Relaxed structures from a DFT study of a Si vacancy near the interface of SiO2 on the polar faces of 4H-SiC

They can include metastable forms and reference structures, such as a clean host or a free molecule. Learned potentials proposed many of the starting structures, and made any amorphous part.

A periodic cell (C91H8O63Si119, charge +1, net moment 1 μB), relaxed in r2SCAN:
281
Lattice="11.0972 0 0 -0.4268 11.089 0 -0.8096 0.6209 25.9901" pbc="T T T"
C 4.035 4.625 0.509
C 3.146 7.595 0.648
C 4.905 1.613 0.661
C 0.905 5.276 0.671
C 6.137 6.858 0.713
C 8.251 9.027 0.711
C 10.823 0.109 0.764
C 7.912 1.041 0.753
C 1.856 2.37 0.753
C 9.959 3.047 0.778
C 9.147 6.06 0.806
C 0.158 8.282 0.797
C 2.294 10.54 0.762
C 6.957 3.914 0.86
Si 2.687 5.821 0.93
C 5.266 9.757 0.856
Si 3.597 2.881 1.23
Si 1.868 8.802 1.342
Si 7.003 10.311 1.289
Si 1.434 0.646 1.376
Si 6.553 2.179 1.38
Si 0.558 3.556 1.361
Si 8.692 4.319 1.401
Si 5.675 5.181 1.383
Si -0.261 6.577 1.41
Si 7.836 7.323 1.359
Si 4.859 8.013 1.419
Si 9.96 9.498 1.377
Si 4.008 11.016 1.379
Si 9.596 1.358 1.493
C 3.597 2.944 3.151
C 0.579 3.601 3.24
C 7.884 7.328 3.238
C 1.922 8.741 3.224
C 7.018 10.319 3.204
C 1.463 0.653 3.256
C 9.579 1.389 3.328
C 6.548 2.192 3.261
C 8.7 4.361 3.268
C 5.61 5.289 3.314
C -0.237 6.548 3.266
C 4.888 7.885 3.333
C 10.001 9.518 3.258
C 4.025 11.001 3.256
Si 2.275 4.124 3.813
Si 6.154 0.442 3.879
Si 3.174 1.171 3.867
Si 0.193 1.879 3.92
Si 8.274 2.638 3.901
Si 5.269 3.464 3.881
Si 10.409 4.833 3.89
Si 7.429 5.624 3.882
Si 1.455 7.032 3.857
Si 9.583 7.807 3.892
Si 6.606 8.567 3.864
Si 3.621 9.236 3.9
Si 0.62 10.004 3.886
Si 8.72 10.751 3.906
C 4.842 6.472 4.027
C 4.558 6.38 5.569
C 2.355 4.142 5.705
C 1.514 7.066 5.728
C 6.623 8.583 5.749
C 6.176 0.423 5.764
C 3.192 1.181 5.759
C 0.211 1.903 5.788
C 8.302 2.636 5.776
C 5.317 3.395 5.761
C 10.451 4.849 5.762
C 7.472 5.605 5.757
C 9.607 7.808 5.769
C 3.621 9.303 5.775
C 0.638 10.027 5.772
C 8.74 10.762 5.782
Si 2.824 5.861 6.314
Si 1.491 0.673 6.409
Si 9.588 1.402 6.395
Si 6.592 2.144 6.39
Si 3.625 2.9 6.39
Si 0.646 3.637 6.379
Si 8.741 4.363 6.384
Si 5.762 5.126 6.359
Si -0.204 6.572 6.375
Si 7.887 7.335 6.381
Si 4.923 8.081 6.37
Si 1.925 8.802 6.396
Si 10.024 9.535 6.407
Si 7.033 10.292 6.41
Si 4.047 11.032 6.401
C 5.743 5.128 8.237
C 2.804 5.856 8.231
C -0.189 6.588 8.242
C 7.885 7.342 8.248
C 1.493 0.676 8.291
C 9.593 1.401 8.262
C 6.594 2.137 8.266
C 3.624 2.896 8.282
C 0.665 3.637 8.251
C 8.75 4.365 8.253
C 4.908 8.067 8.26
C 1.922 8.799 8.277
C 10.028 9.542 8.285
C 7.032 10.291 8.294
C 4.047 11.028 8.29
Si 7.009 3.868 8.844
Si 9.183 6.12 8.838
Si 7.89 0.929 8.929
Si 4.896 1.661 8.948
Si 1.925 2.408 8.93
Si 10.057 3.116 8.859
Si 4.055 4.619 8.915
Si 1.086 5.357 8.896
Si 6.186 6.841 8.899
Si 3.212 7.572 8.914
Si 0.215 8.308 8.909
Si 8.314 9.056 8.918
Si 5.326 9.793 8.929
Si 2.346 10.529 8.923
Si -0.649 11.274 8.919
C 10.07 3.104 10.717
C 7 3.859 10.692
C 9.182 6.127 10.682
C 7.894 0.932 10.835
C 1.924 2.416 10.832
C 4.055 4.618 10.821
C 1.077 5.352 10.809
C 6.185 6.838 10.792
C 3.211 7.574 10.819
C 0.21 8.303 10.795
C 8.313 9.054 10.807
C 5.325 9.791 10.83
C 2.341 10.53 10.807
C -0.652 11.282 10.806
C 4.895 1.659 10.872
Si 8.749 4.362 11.115
Si 1.488 0.682 11.421
Si 5.787 5.101 11.402
Si -0.236 6.568 11.405
Si 7.9 7.307 11.403
Si 1.914 8.805 11.428
Si 10.03 9.55 11.411
Si 9.604 1.434 11.467
Si 6.621 2.173 11.463
Si 3.616 2.91 11.508
Si 0.623 3.631 11.463
Si 2.784 5.851 11.462
Si 4.918 8.067 11.475
Si 7.036 10.288 11.455
Si 4.036 11.005 11.489
C 8.753 4.344 12.838
C 1.492 0.684 13.276
C 5.83 5.086 13.281
C -0.267 6.539 13.306
C 7.917 7.277 13.297
C 1.894 8.802 13.301
C 10.033 9.565 13.278
C 7.036 10.286 13.342
C 9.6 1.459 13.442
C 6.634 2.183 13.394
C 0.581 3.633 13.415
C 2.799 5.865 13.367
C 4.935 8.06 13.416
C 4.034 10.986 13.408
C 3.598 2.928 13.469
Si 7.652 5.444 13.815
Si 8.37 2.885 13.898
Si 10.211 4.799 13.865
Si 4.569 6.304 13.938
Si 1.437 7.079 13.909
Si 9.613 7.821 13.863
Si 0.635 10.051 13.9
Si 8.745 10.783 13.947
Si 6.182 0.434 13.978
Si 3.179 1.154 13.975
Si 0.242 1.881 14.007
Si 5.362 3.418 13.976
Si 6.678 8.532 13.98
Si 3.571 9.221 14.047
Si 2.262 4.202 14.054
C 8.735 4.414 15.164
H 1.275 7.152 15.355
O 9.556 7.953 15.494
O 0.689 10.219 15.545
O 6.059 0.44 15.593
O 2.973 1.036 15.607
O 5.523 3.626 15.608
O 4.802 6.165 15.568
O 7.005 8.569 15.612
O 8.751 10.526 15.579
O 0.444 1.667 15.668
O 2.005 4.483 15.671
O 3.339 8.942 15.662
Si 8.504 9.014 16.149
Si 1.547 0.553 16.237
H 8.716 4.455 16.25
Si 5.195 4.914 16.537
H 10.403 1.739 17.124
Si 2.408 5.13 17.112
O 2.449 6.746 17.108
Si 3.087 8.243 17.123
Si 6.225 0.743 17.158
O 7.447 1.785 17.324
O 3.889 4.565 17.424
O 6.285 5.28 17.668
O 8.773 8.959 17.717
O 4.888 1.438 17.772
O 4.55 8.174 17.797
O 1.233 11.508 17.839
O 6.095 10.398 17.867
O 10.01 1.509 17.978
O 2.095 9.104 18.073
O 1.508 4.575 18.34
Si 8.602 2.145 18.397
O 8.732 3.766 18.529
Si 5.593 9.061 18.639
O 8.963 6.475 18.703
Si 8.405 7.98 18.946
Si 1.485 10.324 18.947
O 6.793 8.06 19.052
Si 4.566 2.209 19.167
O 3.004 2.599 19.303
Si 5.892 5.035 19.264
O 5.502 3.477 19.425
Si 8.709 5.072 19.489
Si 1.887 3.696 19.663
H 4.838 5.926 19.738
O 0.073 10.019 19.666
O 8.142 1.446 19.788
O 4.87 9.553 19.986
O 7.237 5.23 20.146
O 0.532 2.987 20.207
O 2.514 10.661 20.176
O 4.975 1.161 20.324
O 9.064 8.573 20.286
O 9.805 4.862 20.654
Si 4.066 10.755 20.676
Si -1.003 9.691 20.823
O 2.426 4.651 20.895
Si 8.659 1.157 21.284
Si -0.52 3.589 21.296
O 9.244 10.977 21.321
O 9.519 2.463 21.736
O 1.038 6.695 21.782
O -0.232 9.033 22.097
O 7.348 0.916 22.234
Si 1.634 5.238 22.183
O 4.517 10.638 22.234
O 0.396 4.208 22.511
Si 0.163 7.633 22.765
Si 5.609 11.51 23.07
O 9.92 6.8 23.193
O 2.519 5.501 23.526
O 5.19 1.558 23.82
O 8.741 4.456 24.087
O 1.101 7.889 24.086
O 9.695 2.029 24.327
O 4.112 3.688 24.254
O 5.082 5.986 24.322
O 3.905 8.16 24.286
O 6.649 8.252 24.295
O 2.353 10.103 24.343
O 8.684 10.369 24.343
O 6.127 10.662 24.341
O -0.029 11.256 24.338
O 2.602 1.577 24.382
Si 9.516 5.865 24.437
Si 3.687 5.168 24.59
Si 4.064 2.183 24.759
Si 5.302 7.511 24.835
Si 2.414 8.55 24.759
Si 7.288 9.677 24.848
Si 1.47 11.316 24.907
Si 9.598 11.63 24.887
Si 8.723 3.122 25.04
O -0.17 5.594 25.247
O 7.362 2.165 25.343
O 8.513 6.767 25.349
H 0.971 2.993 25.647
H -0.669 8.87 25.691
H 6.136 4.571 25.755
H 4.419 10.325 25.752

A periodic cell (C91H8O63Si119, net moment 2 μB), relaxed in r2SCAN:
281
Lattice="11.0972 0 0 -0.4268 11.089 0 -0.8096 0.6209 25.9901" pbc="T T T"
C 4.058 4.624 0.462
C 0.923 5.276 0.619
C 3.162 7.615 0.604
C 4.906 1.627 0.664
C 6.143 6.863 0.701
C 8.261 9.03 0.712
C 10.83 0.113 0.766
C 7.917 1.046 0.757
C 1.864 2.375 0.758
C 9.968 3.053 0.775
C 9.158 6.063 0.806
C 0.171 8.281 0.798
C 2.3 10.537 0.764
C 6.968 3.919 0.858
C 5.274 9.769 0.856
Si 2.694 5.821 0.963
Si 3.6 2.916 1.233
Si 1.89 8.782 1.345
Si 7.009 10.315 1.289
Si 1.445 0.651 1.378
Si 6.555 2.187 1.38
Si 0.575 3.577 1.355
Si 8.7 4.323 1.4
Si 5.669 5.181 1.364
Si -0.234 6.567 1.401
Si 7.842 7.322 1.355
Si 4.853 8.017 1.401
Si 9.975 9.496 1.377
Si 4.011 11.026 1.379
Si 9.605 1.366 1.492
C 3.578 3.002 3.162
C 0.585 3.616 3.239
C 7.892 7.33 3.237
C 1.935 8.69 3.232
C 7.023 10.324 3.205
C 1.47 0.648 3.259
C 9.585 1.394 3.329
C 6.544 2.198 3.263
C 8.697 4.362 3.269
C 5.615 5.297 3.307
C -0.226 6.54 3.263
C 4.894 7.891 3.325
C 10.01 9.517 3.258
C 4.021 11.014 3.257
Si 2.255 4.269 3.84
Si 6.152 0.446 3.874
Si 3.17 1.205 3.861
Si 0.206 1.893 3.912
Si 8.273 2.641 3.897
Si 5.259 3.478 3.875
Si 10.41 4.834 3.883
Si 7.429 5.627 3.873
Si 1.514 6.902 3.879
Si 9.603 7.798 3.882
Si 6.61 8.567 3.855
Si 3.616 9.232 3.892
Si 0.64 9.979 3.88
Si 8.729 10.753 3.901
C 4.844 6.477 4.018
C 4.552 6.381 5.566
C 2.349 4.133 5.744
C 6.622 8.584 5.746
C 6.175 0.425 5.763
C 3.191 1.185 5.76
C 0.21 1.905 5.788
C 8.3 2.638 5.776
C 5.313 3.399 5.763
C 10.451 4.851 5.766
C 7.469 5.606 5.756
C 1.503 7.073 5.763
C 9.606 7.808 5.767
C 3.618 9.303 5.775
C 0.639 10.027 5.773
C 8.741 10.763 5.781
Si 2.81 5.859 6.324
Si 1.49 0.674 6.4
Si 9.589 1.405 6.388
Si 6.588 2.148 6.384
Si 3.617 2.904 6.393
Si 0.649 3.637 6.384
Si 8.742 4.366 6.379
Si 5.758 5.129 6.353
Si -0.202 6.576 6.378
Si 7.887 7.337 6.373
Si 4.918 8.081 6.362
Si 1.919 8.797 6.396
Si 10.027 9.534 6.399
Si 7.033 10.293 6.402
Si 4.043 11.033 6.392
C 5.74 5.129 8.238
C 2.803 5.858 8.248
C 7.883 7.342 8.247
C 1.491 0.678 8.291
C 9.591 1.402 8.262
C 6.592 2.138 8.266
C 3.625 2.895 8.292
C 0.658 3.637 8.261
C 8.746 4.366 8.255
C -0.196 6.587 8.252
C 4.905 8.068 8.259
C 1.922 8.803 8.286
C 10.027 9.543 8.284
C 7.03 10.292 8.293
C 4.045 11.029 8.29
Si 7.005 3.869 8.84
Si 9.18 6.121 8.837
Si 7.888 0.93 8.923
Si 4.894 1.661 8.945
Si 1.923 2.409 8.928
Si 10.054 3.117 8.859
Si 4.053 4.619 8.916
Si 1.082 5.358 8.897
Si 6.182 6.842 8.894
Si 3.209 7.574 8.914
Si 0.213 8.308 8.907
Si 8.313 9.057 8.911
Si 5.323 9.793 8.922
Si 2.343 10.53 8.921
Si -0.651 11.275 8.913
C 10.065 3.104 10.72
C 6.997 3.859 10.693
C 9.177 6.127 10.685
C 7.891 0.932 10.834
C 1.921 2.416 10.835
C 4.053 4.618 10.827
C 1.073 5.353 10.815
C 6.181 6.839 10.792
C 3.208 7.575 10.824
C 0.207 8.304 10.798
C 8.31 9.054 10.806
C 5.323 9.791 10.829
C 2.339 10.532 10.809
C -0.655 11.282 10.806
C 4.893 1.658 10.874
Si 8.745 4.363 11.114
Si 1.485 0.683 11.419
Si 5.785 5.102 11.4
Si -0.24 6.568 11.403
Si 7.897 7.307 11.4
Si 1.911 8.806 11.426
Si 10.027 9.551 11.408
Si 9.601 1.434 11.464
Si 6.618 2.173 11.46
Si 3.614 2.909 11.506
Si 0.62 3.631 11.461
Si 2.781 5.852 11.461
Si 4.915 8.068 11.472
Si 7.033 10.288 11.45
Si 4.034 11.005 11.486
C 8.75 4.345 12.839
C 1.489 0.684 13.277
C 5.827 5.087 13.282
C -0.271 6.539 13.307
C 7.914 7.278 13.297
C 1.891 8.803 13.302
C 10.029 9.565 13.278
C 7.032 10.286 13.341
C 9.596 1.459 13.444
C 6.631 2.183 13.395
C 0.578 3.633 13.417
C 2.796 5.865 13.369
C 4.931 8.061 13.417
C 4.03 10.986 13.409
C 3.595 2.927 13.47
Si 7.648 5.445 13.814
Si 8.367 2.885 13.897
Si 10.208 4.799 13.864
Si 4.566 6.304 13.937
Si 1.434 7.079 13.907
Si 9.61 7.821 13.861
Si 0.631 10.051 13.899
Si 8.741 10.784 13.946
Si 6.179 0.433 13.975
Si 3.175 1.153 13.974
Si 0.238 1.881 14.006
Si 5.359 3.418 13.975
Si 6.674 8.533 13.977
Si 3.568 9.221 14.044
Si 2.259 4.201 14.052
C 8.732 4.414 15.165
H 1.272 7.153 15.354
O 9.552 7.952 15.493
O 0.684 10.218 15.546
O 6.056 0.437 15.591
O 2.97 1.034 15.607
O 5.518 3.626 15.609
O 4.798 6.166 15.569
O 7 8.568 15.612
O 8.746 10.525 15.579
O 0.44 1.666 15.67
O 2.003 4.482 15.67
O 3.335 8.944 15.663
Si 8.499 9.012 16.147
Si 1.543 0.551 16.236
H 8.713 4.454 16.251
Si 5.191 4.914 16.536
H 10.395 1.737 17.117
Si 2.403 5.13 17.11
O 2.445 6.746 17.108
Si 3.083 8.242 17.121
Si 6.222 0.74 17.155
O 7.443 1.782 17.323
O 3.885 4.567 17.424
O 6.281 5.279 17.667
O 8.767 8.955 17.714
O 4.883 1.434 17.768
O 4.547 8.17 17.792
O 1.232 11.505 17.838
O 6.093 10.395 17.864
O 10.005 1.506 17.973
O 2.094 9.103 18.073
O 1.5 4.572 18.333
Si 8.597 2.141 18.397
O 8.725 3.763 18.525
Si 5.587 9.058 18.637
O 8.956 6.469 18.701
Si 8.399 7.977 18.944
Si 1.481 10.322 18.949
O 6.787 8.057 19.049
Si 4.559 2.205 19.163
O 2.997 2.598 19.291
Si 5.887 5.03 19.262
O 5.497 3.472 19.417
Si 8.705 5.067 19.489
Si 1.88 3.695 19.658
H 4.834 5.922 19.738
O 0.065 10.017 19.657
O 8.137 1.443 19.786
O 4.859 9.552 19.977
O 7.232 5.224 20.144
O 0.526 2.982 20.195
O 2.509 10.658 20.178
O 4.965 1.159 20.319
O 9.059 8.57 20.281
O 9.803 4.855 20.649
Si 4.061 10.752 20.68
Si 10.091 9.686 20.822
O 2.421 4.65 20.882
Si 8.653 1.152 21.286
Si -0.519 3.583 21.295
O 9.237 10.971 21.31
O 9.518 2.457 21.727
O 1.023 6.682 21.774
O -0.229 9.027 22.084
O 7.34 0.915 22.228
Si 1.637 5.234 22.184
O 4.526 10.631 22.229
O 0.403 4.196 22.502
Si 0.161 7.627 22.767
Si 5.608 11.505 23.08
O 9.9 6.811 23.177
O 2.537 5.491 23.506
O 5.179 1.539 23.827
O 8.717 4.454 24.071
O 1.114 7.896 24.062
O 4.141 3.685 24.215
O 9.689 2.032 24.324
O 5.092 5.996 24.294
O 3.92 8.179 24.255
O 6.658 8.258 24.284
O 2.351 10.117 24.308
O 8.693 10.375 24.341
O 6.141 10.662 24.342
O -0.025 11.271 24.336
O 2.6 1.591 24.39
Si 9.497 5.865 24.422
Si 3.705 5.162 24.584
Si 2.426 8.565 24.748
Si 4.064 2.196 24.764
Si 5.305 7.518 24.821
Si 7.3 9.675 24.852
Si 1.477 11.32 24.909
Si 9.603 11.637 24.893
Si 8.721 3.13 25.042
O -0.191 5.576 25.201
O 7.36 2.17 25.344
O 8.501 6.762 25.344
H 0.98 2.999 25.652
H -0.652 8.87 25.692
H 6.147 4.572 25.752
H 4.423 10.34 25.752

A periodic cell (C91H8O63Si119, charge -1, net moment 3 μB), relaxed in r2SCAN:
281
Lattice="11.0972 0 0 -0.4268 11.089 0 -0.8096 0.6209 25.9901" pbc="T T T"
C 4.042 4.631 0.507
C 3.154 7.603 0.641
C 4.913 1.616 0.661
C 0.918 5.279 0.66
C 6.138 6.858 0.716
C 8.259 9.028 0.715
C 10.831 0.112 0.768
C 7.921 1.04 0.758
C 1.867 2.378 0.761
C 9.97 3.049 0.778
C 9.156 6.065 0.812
C 0.171 8.284 0.807
C 2.3 10.544 0.765
C 6.971 3.916 0.863
C 5.276 9.76 0.858
Si 2.67 5.814 1.155
Si 3.607 2.904 1.251
Si 7.007 10.311 1.294
Si 1.447 0.657 1.384
Si 6.56 2.182 1.38
Si 0.577 3.579 1.369
Si 8.703 4.323 1.406
Si 5.665 5.171 1.376
Si -0.235 6.569 1.419
Si 7.837 7.32 1.362
Si 4.843 8.011 1.413
Si 1.888 8.794 1.364
Si 9.975 9.496 1.384
Si 4.014 11.018 1.382
Si 9.606 1.364 1.497
C 3.611 2.902 3.17
C 0.584 3.609 3.242
C 7.882 7.332 3.242
C 1.908 8.782 3.243
C 7.021 10.317 3.208
C 1.463 0.667 3.261
C 9.586 1.388 3.333
C 6.559 2.189 3.263
C 8.709 4.36 3.274
C 5.618 5.283 3.314
C -0.245 6.555 3.271
C 4.88 7.88 3.332
C 10.003 9.522 3.263
C 4.033 10.989 3.26
Si 2.318 4.224 3.76
Si 1.535 6.969 3.796
Si 6.153 0.439 3.871
Si 3.183 1.178 3.857
Si 0.208 1.905 3.909
Si 8.282 2.639 3.894
Si 5.262 3.452 3.87
Si 10.432 4.844 3.88
Si 7.432 5.621 3.872
Si 9.597 7.8 3.883
Si 6.598 8.562 3.854
Si 3.606 9.231 3.89
Si 0.633 10.012 3.879
Si 8.726 10.751 3.899
C 4.853 6.466 4.017
C 4.554 6.374 5.56
C 2.357 4.123 5.72
C 1.505 7.081 5.736
C 6.619 8.581 5.748
C 6.176 0.422 5.764
C 3.193 1.175 5.762
C 0.211 1.905 5.789
C 8.303 2.637 5.777
C 5.317 3.391 5.763
C 10.458 4.853 5.764
C 7.472 5.603 5.757
C 9.603 7.812 5.77
C 3.617 9.301 5.777
C 0.634 10.034 5.776
C 8.738 10.763 5.783
Si 5.758 5.123 6.343
Si 2.802 5.855 6.278
Si 1.491 0.675 6.395
Si 9.593 1.405 6.382
Si 6.59 2.146 6.377
Si 3.611 2.901 6.379
Si 0.664 3.637 6.364
Si 8.751 4.367 6.37
Si -0.19 6.584 6.357
Si 7.888 7.335 6.367
Si 4.914 8.075 6.353
Si 1.913 8.791 6.381
Si 10.026 9.536 6.394
Si 7.032 10.29 6.396
Si 4.042 11.028 6.388
C 5.741 5.127 8.234
C 2.801 5.856 8.231
C -0.194 6.588 8.243
C 7.883 7.341 8.246
C 1.492 0.678 8.293
C 9.592 1.401 8.261
C 6.594 2.136 8.265
C 3.627 2.892 8.287
C 0.661 3.637 8.254
C 8.748 4.365 8.253
C 4.905 8.065 8.257
C 1.921 8.804 8.281
C 10.026 9.543 8.285
C 7.03 10.29 8.293
C 4.047 11.027 8.29
Si 10.058 3.118 8.848
Si 7.007 3.869 8.832
Si 9.184 6.121 8.826
Si 7.889 0.929 8.915
Si 4.895 1.66 8.936
Si 1.924 2.41 8.918
Si 4.049 4.62 8.9
Si 1.085 5.358 8.88
Si 6.182 6.84 8.885
Si 3.206 7.57 8.899
Si 0.214 8.307 8.897
Si 8.313 9.055 8.905
Si 5.322 9.79 8.915
Si 2.344 10.529 8.913
Si -0.649 11.274 8.907
C 10.066 3.104 10.715
C 6.998 3.859 10.689
C 9.178 6.127 10.68
C 7.892 0.931 10.832
C 1.921 2.416 10.832
C 4.053 4.618 10.82
C 1.074 5.353 10.808
C 6.181 6.838 10.788
C 3.208 7.574 10.817
C 0.207 8.304 10.794
C 8.31 9.054 10.804
C 5.323 9.79 10.827
C 2.34 10.532 10.807
C -0.654 11.282 10.805
C 4.894 1.657 10.872
Si 8.746 4.363 11.105
Si 1.486 0.683 11.412
Si 5.784 5.101 11.39
Si -0.239 6.568 11.393
Si 7.897 7.307 11.391
Si 1.911 8.806 11.417
Si 10.028 9.55 11.4
Si 7.033 10.287 11.443
Si 9.602 1.434 11.455
Si 6.619 2.173 11.451
Si 3.614 2.91 11.496
Si 0.621 3.632 11.451
Si 2.78 5.852 11.45
Si 4.914 8.066 11.462
Si 4.034 11.005 11.479
C 8.75 4.345 12.832
C 1.489 0.685 13.274
C 5.827 5.087 13.277
C -0.271 6.54 13.302
C 7.914 7.278 13.292
C 1.891 8.803 13.298
C 10.029 9.566 13.275
C 7.032 10.287 13.338
C 9.597 1.459 13.441
C 6.632 2.183 13.391
C 0.578 3.634 13.414
C 2.796 5.865 13.364
C 4.931 8.061 13.413
C 4.031 10.987 13.407
C 3.595 2.928 13.468
Si 7.648 5.445 13.806
Si 8.368 2.886 13.89
Si 10.208 4.8 13.856
Si 4.565 6.304 13.929
Si 1.434 7.079 13.9
Si 9.61 7.821 13.854
Si 0.631 10.052 13.892
Si 8.742 10.784 13.939
Si 6.179 0.435 13.97
Si 3.175 1.154 13.969
Si 0.238 1.882 14
Si 5.359 3.419 13.967
Si 2.259 4.202 14.046
Si 6.674 8.533 13.97
Si 3.568 9.222 14.037
C 8.732 4.415 15.158
H 1.274 7.153 15.348
O 9.551 7.951 15.488
O 0.684 10.218 15.543
O 6.061 0.441 15.589
O 2.969 1.035 15.604
O 5.52 3.627 15.604
O 4.798 6.167 15.563
O 6.999 8.569 15.607
O 8.746 10.525 15.575
O 0.439 1.666 15.667
O 2.005 4.484 15.668
O 3.337 8.948 15.66
Si 8.498 9.012 16.139
Si 1.543 0.551 16.23
H 8.713 4.456 16.244
Si 5.194 4.917 16.528
H 10.394 1.739 17.106
Si 2.407 5.133 17.107
O 2.449 6.75 17.105
Si 3.084 8.247 17.116
Si 6.22 0.749 17.151
O 7.442 1.788 17.326
O 3.889 4.57 17.42
O 6.283 5.283 17.661
O 8.766 8.957 17.708
O 4.881 1.447 17.758
O 4.547 8.177 17.792
O 1.23 11.505 17.834
O 6.086 10.404 17.865
O 10.006 1.515 17.965
O 2.094 9.105 18.071
O 1.509 4.583 18.336
Si 8.6 2.146 18.398
O 8.725 3.768 18.527
Si 5.585 9.066 18.638
O 8.955 6.475 18.701
Si 8.399 7.984 18.942
Si 1.482 10.325 18.948
O 6.786 8.064 19.045
Si 4.558 2.212 19.157
O 2.998 2.609 19.294
Si 5.888 5.036 19.256
O 5.5 3.478 19.412
Si 8.707 5.073 19.492
Si 1.884 3.709 19.667
H 4.835 5.928 19.728
O 0.069 10.017 19.659
O 8.146 1.443 19.785
O 4.859 9.555 19.98
O 7.231 5.232 20.14
O 0.527 2.996 20.195
O 2.512 10.666 20.172
O 4.97 1.161 20.305
O 9.056 8.58 20.276
O 9.803 4.862 20.651
Si 4.064 10.76 20.684
Si -1.002 9.686 20.829
O 2.424 4.659 20.892
Si 8.658 1.156 21.29
Si -0.516 3.593 21.301
O 9.245 10.977 21.309
O 9.521 2.464 21.722
O 1.024 6.686 21.779
O -0.233 9.02 22.086
O 7.341 0.92 22.221
Si 1.643 5.244 22.202
O 4.525 10.649 22.23
O 0.408 4.199 22.505
Si 0.163 7.625 22.785
Si 5.61 11.52 23.088
O 9.905 6.802 23.185
O 2.531 5.505 23.523
O 5.189 1.572 23.813
O 8.746 4.449 24.075
O 1.108 7.896 24.075
O 4.097 3.692 24.235
O 9.693 2.025 24.32
O 5.077 5.987 24.317
O 3.907 8.165 24.276
O 6.641 8.26 24.293
O 2.345 10.096 24.33
O 8.686 10.374 24.34
O 6.139 10.668 24.338
O -0.025 11.263 24.337
O 2.612 1.568 24.374
Si 9.515 5.864 24.446
Si 3.679 5.17 24.632
Si 4.061 2.196 24.769
Si 5.294 7.509 24.843
Si 2.416 8.545 24.792
Si 7.294 9.674 24.86
Si 1.478 11.309 24.917
Si 9.605 11.631 24.9
Si 8.732 3.125 25.05
O -0.168 5.608 25.223
O 7.37 2.161 25.342
O 8.493 6.753 25.346
H 0.989 3.008 25.655
H -0.649 8.87 25.702
H 6.15 4.572 25.757
H 4.424 10.327 25.755
